Relaxed point defects in AgInS2 (I-42d)

Each is one defect in a periodic cell, named by the atoms that it adds and removes. Nearby atoms may have rearranged, and its site needn't be the most stable one. Unless it was free, the lattice is the bulk crystal's, which may come from another functional.

Cl in place of one S atom (Ag12ClIn12S23, charge -1), relaxed in r2SCAN+rVV10:
48
Lattice="2.9332 -8.7997 -5.6337 2.9332 8.7997 -5.6337 8.7997 -2.9332 5.6337" pbc="T T T"
Cl 6.262 1.189 -9.559
Ag 5.919 -2.986 -8.098
Ag 5.365 3.217 -8.069
S 7.491 -1.178 -7.259
S 4.618 -4.759 -6.811
S 4.219 1.378 -6.791
Ag 8.801 -2.734 -5.824
Ag 3.141 -3.019 -5.729
In 5.99 0.001 -5.73
In 6.091 -6.267 -5.247
S 7.431 -4.292 -4.327
S 4.586 -1.477 -4.293
S 7.35 1.49 -4.278
S 10.397 -1.499 -4.22
S 4.491 4.467 -4.166
S 13.114 -4.627 -4.089
In 5.817 -8.331 -3.272
In 5.96 -2.966 -2.88
Ag 3.051 -0.034 -2.873
Ag 8.8 -0.041 -2.861
In 5.902 2.907 -2.853
Ag 8.768 -5.807 -2.801
In 11.808 -2.957 -2.799
Ag 8.681 5.905 -2.813
S 4.403 -4.333 -1.482
S 1.497 -1.53 -1.472
S 4.535 1.446 -1.466
S 10.211 -10.204 -1.423
S 7.317 -7.368 -1.429
S 10.348 -4.393 -1.372
S 7.401 -1.577 -1.415
S 10.225 1.537 -1.431
S 7.335 4.307 -1.38
Ag 11.376 5.475 -0.281
In 8.769 -8.767 -0.022
Ag 5.909 -5.798 -0.04
In 8.879 -2.962 0.001
In 2.957 -2.928 -0.02
Ag 5.944 -0.067 0.013
In 8.719 2.852 0.057
Ag 11.637 0.183 0.153
S 10.175 -7.23 1.34
S 7.362 -4.318 1.419
S 4.292 -1.432 1.38
S 10.23 -1.491 1.46
S 7.403 1.376 1.525
In 8.741 -5.834 2.79
In 8.899 -0.025 2.948

Cl in place of one S atom (Ag24ClIn24S47, charge +1), relaxed in r2SCAN+rVV10:
96
Lattice="-8.7997 -8.7997 -5.6337 8.7997 -8.7997 -5.6337 5.8665 -5.8665 11.2673" pbc="T T T"
Cl 1.668 -16.138 -9.858
Ag -0.323 -14.393 -8.177
S -4.39 -13.138 -7.051
S 1.484 -13.15 -7.023
Ag -2.904 -14.683 -5.677
Ag 2.931 -14.684 -5.604
In 5.852 -11.762 -5.635
In -0.005 -11.733 -5.618
Ag 2.923 -8.801 -5.631
S -4.445 -10.267 -4.273
S 4.454 -19.048 -4.239
S 1.397 -16.135 -4.214
S -1.419 -13.21 -4.234
S 4.449 -13.212 -4.22
S 1.408 -10.27 -4.225
S 7.25 -10.323 -4.177
S -1.395 -7.328 -4.221
S 4.446 -7.333 -4.22
Ag 2.925 -17.606 -2.817
In -0.019 -14.667 -2.808
In 5.866 -14.665 -2.809
Ag 8.801 -11.802 -2.812
Ag -2.935 -11.739 -2.826
Ag 2.924 -11.741 -2.819
In 0.007 -8.801 -2.815
In 5.823 -8.827 -2.822
Ag -2.895 -5.877 -2.801
Ag 2.924 -5.862 -2.81
In -5.756 -8.945 -2.705
S 4.391 -21.881 -1.4
S -1.484 -16.076 -1.405
S 4.378 -16.066 -1.422
S 1.448 -13.251 -1.413
S 7.324 -13.269 -1.386
S -1.478 -10.206 -1.42
S 4.379 -10.226 -1.396
S 10.232 -10.234 -1.414
S 7.338 -7.459 -1.423
S -4.401 -7.384 -1.407
S 1.467 -7.396 -1.408
S -1.451 -4.335 -1.405
Ag 5.863 -17.523 0
In 2.921 -14.651 -0.012
In 8.821 -14.661 0.003
Ag -0.002 -11.717 -0.005
Ag 5.857 -11.738 0.005
Ag 11.73 -11.74 0.005
In -2.907 -8.791 0.01
In 2.925 -8.8 0.008
In 8.798 -8.814 0.04
Ag -0.001 -5.878 -0.006
In 2.919 -2.967 -0.01
S 4.308 -19.002 1.362
S 1.507 -16.108 1.401
S 7.398 -16.111 1.419
S -1.532 -13.189 1.397
S 4.338 -13.207 1.41
S 10.215 -13.196 1.423
S 1.518 -10.265 1.423
S 7.377 -10.276 1.418
S -1.517 -7.327 1.419
S 4.354 -7.329 1.389
S 1.531 -4.423 1.406
In 2.91 -17.558 2.815
In 8.781 -17.567 2.837
Ag 5.866 -14.651 2.826
Ag -0.007 -14.641 2.797
Ag 11.737 -14.648 2.845
In -2.939 -11.725 2.782
In 2.954 -11.723 2.805
In 8.789 -11.74 2.823
Ag -0.014 -8.806 2.832
Ag 5.852 -8.8 2.818
In 2.946 -5.889 2.816
S 4.411 -16.192 4.223
S 10.272 -16.19 4.239
S 1.471 -13.144 4.227
S 7.328 -13.138 4.238
S -1.513 -10.307 4.245
S 4.388 -10.317 4.241
S 10.243 -10.311 4.221
S 1.47 -7.285 4.229
S 4.39 -4.453 4.218
In 0.111 -11.594 5.527
Ag 2.975 -14.652 5.625
In 5.871 -11.719 5.639
In 11.689 -11.71 5.645
Ag 8.787 -8.789 5.636
In 5.853 -5.862 5.626
Ag 2.929 -8.797 5.657
S 1.414 -10.266 7.099
S 7.277 -10.256 7.052
S 4.451 -7.316 7.055
In 5.866 -8.788 8.441
S 7.353 -7.38 9.853
Ag 5.565 -6.111 11.013
